Relaxed surfaces of GaNi2Zn2Au3 (P4/mmm)

Miller indices refer to the conventional cell with roughly a = 2.9 Å, c = 13.1 Å. A slab's termination, or an adsorbate's site, needn't be the most stable one. Unless it was free, the lattice is the bulk crystal's, which may come from another functional.

A (001) slab (3 Au, 1 Ga, 2 Ni and 2 Zn atoms), relaxed in r2SCAN with the first 4 atoms held:
8
Lattice="2.944 0 0 0 2.944 0 0 0 25.2094" pbc="T T F"
Au 1.472 1.472 5.832
Zn 0 0 7.504
Ni 1.472 1.472 8.989
Ga 0 0 10.317
Ni 1.472 1.472 11.663
Zn 0 0 13.087
Au 1.472 1.472 14.792
Au 0 0 16.841

A (001) slab with H added as an adsorbate (15 Au, 5 Ga, 1 H, 10 Ni and 10 Zn atoms), relaxed in r2SCAN with the first 20 atoms held:
41
Lattice="2.944 5.8879 0 -5.8879 2.944 0 0 0 25.2094" pbc="T T F"
Au -1.472 1.472 5.832
Au -4.416 4.416 5.832
Au -1.472 4.416 5.832
Au 1.472 4.416 5.832
Au -1.472 7.36 5.832
Zn 0 0 7.504
Zn -2.944 2.944 7.504
Zn 0 2.944 7.504
Zn -2.944 5.888 7.504
Zn 0 5.888 7.504
Ni -1.472 1.472 8.989
Ni -4.416 4.416 8.989
Ni -1.472 4.416 8.989
Ni 1.472 4.416 8.989
Ni -1.472 7.36 8.989
Ga 0 0 10.317
Ga -2.944 2.944 10.317
Ga 0 2.944 10.317
Ga -2.944 5.888 10.317
Ga 0 5.888 10.317
Ni -1.471 1.47 11.651
Ni -4.417 4.418 11.651
Ni -1.474 4.416 11.692
Ni 1.472 4.416 11.675
Ni -1.47 7.36 11.692
Zn -0.009 0.016 13.089
Zn -2.944 2.944 13.078
Zn 0.009 2.928 13.089
Zn -2.958 5.89 13.087
Zn 0.014 5.886 13.087
Au -1.465 1.457 14.801
Au -4.423 4.431 14.801
Au -1.465 4.391 14.771
Au 1.472 4.416 14.816
Au -1.479 7.385 14.771
Au -2.944 2.944 16.803
Au -2.911 5.907 16.824
Au -0.033 5.868 16.824
Au 0 3.019 16.945
Au -2.944 8.757 16.945
H 0 1.472 17.792

A (001) slab with H added as an adsorbate (15 Au, 5 Ga, 1 H, 10 Ni and 10 Zn atoms), relaxed in r2SCAN with the first 20 atoms held:
41
Lattice="2.944 5.8879 0 -5.8879 2.944 0 0 0 25.2094" pbc="T T F"
Au 0 0 5.876
Au -2.944 2.944 5.876
Au 0 2.944 5.876
Au -2.944 5.888 5.876
Au 0 5.888 5.876
Au -1.472 1.472 7.924
Au -4.416 4.416 7.924
Au -1.472 4.416 7.924
Au 1.472 4.416 7.924
Au -1.472 7.36 7.924
Zn 0 0 9.632
Zn -2.944 2.944 9.632
Zn 0 2.944 9.632
Zn -2.944 5.888 9.632
Zn 0 5.888 9.632
Ni -1.472 1.472 11.052
Ni -4.416 4.416 11.052
Ni -1.472 4.416 11.052
Ni 1.472 4.416 11.052
Ni -1.472 7.36 11.052
Ga -5.883 2.946 12.391
Ga -2.949 2.942 12.391
Ga 0.007 2.935 12.399
Ga -2.944 5.888 12.411
Ga -0.007 5.897 12.399
Ni -1.472 1.472 13.717
Ni -1.459 4.399 13.714
Ni 1.459 4.433 13.714
Ni -4.408 4.41 13.754
Ni -1.48 7.366 13.754
Zn 0.013 2.932 15.194
Zn -2.946 2.951 15.178
Zn -2.944 5.888 15.203
Zn -0.013 5.9 15.194
Zn -2.942 8.825 15.178
Au -1.472 1.472 16.843
Au -4.416 4.447 16.939
Au -1.458 4.434 16.862
Au 1.458 4.398 16.862
Au -1.472 7.329 16.939
H -4.416 2.944 17.894

A (001) slab with O added as an adsorbate (15 Au, 5 Ga, 10 Ni, 1 O and 10 Zn atoms), relaxed in r2SCAN with the first 20 atoms held:
41
Lattice="2.944 5.8879 0 -5.8879 2.944 0 0 0 25.2094" pbc="T T F"
Au 0 0 5.876
Au -2.944 2.944 5.876
Au 0 2.944 5.876
Au -2.944 5.888 5.876
Au 0 5.888 5.876
Au -1.472 1.472 7.924
Au -4.416 4.416 7.924
Au -1.472 4.416 7.924
Au 1.472 4.416 7.924
Au -1.472 7.36 7.924
Zn 0 0 9.632
Zn -2.944 2.944 9.632
Zn 0 2.944 9.632
Zn -2.944 5.888 9.632
Zn 0 5.888 9.632
Ni -1.472 1.472 11.052
Ni -4.416 4.416 11.052
Ni -1.472 4.416 11.052
Ni 1.472 4.416 11.052
Ni -1.472 7.36 11.052
Ga 0 0 12.383
Ga -2.944 2.948 12.419
Ga 0.009 2.959 12.409
Ga -2.952 5.873 12.409
Ga 0 5.884 12.419
Ni -1.434 1.483 13.692
Ni -1.51 7.349 13.692
Ni -4.409 4.415 13.757
Ni -1.471 4.415 13.785
Ni 1.467 4.418 13.759
Zn 0.001 0.002 15.152
Zn -2.978 2.898 15.238
Zn 0.033 5.931 15.239
Zn -0.01 2.877 15.252
Zn -2.933 5.955 15.252
O -2.941 1.473 16.6
Au -1.475 4.414 16.83
Au 1.215 4.342 17.059
Au -4.163 4.488 17.051
Au -0.867 1.259 17.262
Au -2.078 7.573 17.257

A (001) slab (15 Au, 5 Ga, 10 Ni and 10 Zn atoms), relaxed in r2SCAN with the first 20 atoms held:
40
Lattice="2.944 5.8879 0 -5.8879 2.944 0 0 0 25.2094" pbc="T T F"
Au 0 0 5.876
Au -2.944 2.944 5.876
Au 0 2.944 5.876
Au -2.944 5.888 5.876
Au 0 5.888 5.876
Au -1.472 1.472 7.924
Au -4.416 4.416 7.924
Au -1.472 4.416 7.924
Au 1.472 4.416 7.924
Au -1.472 7.36 7.924
Zn 0 0 9.632
Zn -2.944 2.944 9.632
Zn 0 2.944 9.632
Zn -2.944 5.888 9.632
Zn 0 5.888 9.632
Ni -1.472 1.472 11.052
Ni -4.416 4.416 11.052
Ni -1.472 4.416 11.052
Ni 1.472 4.416 11.052
Ni -1.472 7.36 11.052
Ga 0 0 12.405
Ga -2.943 2.943 12.407
Ga 0.001 2.944 12.408
Ga -2.945 5.888 12.408
Ga -0.001 5.889 12.407
Ni -1.466 1.469 13.732
Ni -4.412 4.414 13.736
Ni -1.472 4.416 13.735
Ni 1.468 4.418 13.736
Ni -1.478 7.363 13.732
Zn 0 0 15.211
Zn -2.94 2.933 15.212
Zn -0.002 2.941 15.21
Zn -2.942 5.891 15.21
Zn -0.004 5.899 15.212
Au -1.466 1.467 16.9
Au -4.407 4.414 16.89
Au -1.472 4.416 16.896
Au 1.463 4.418 16.89
Au -1.478 7.365 16.9
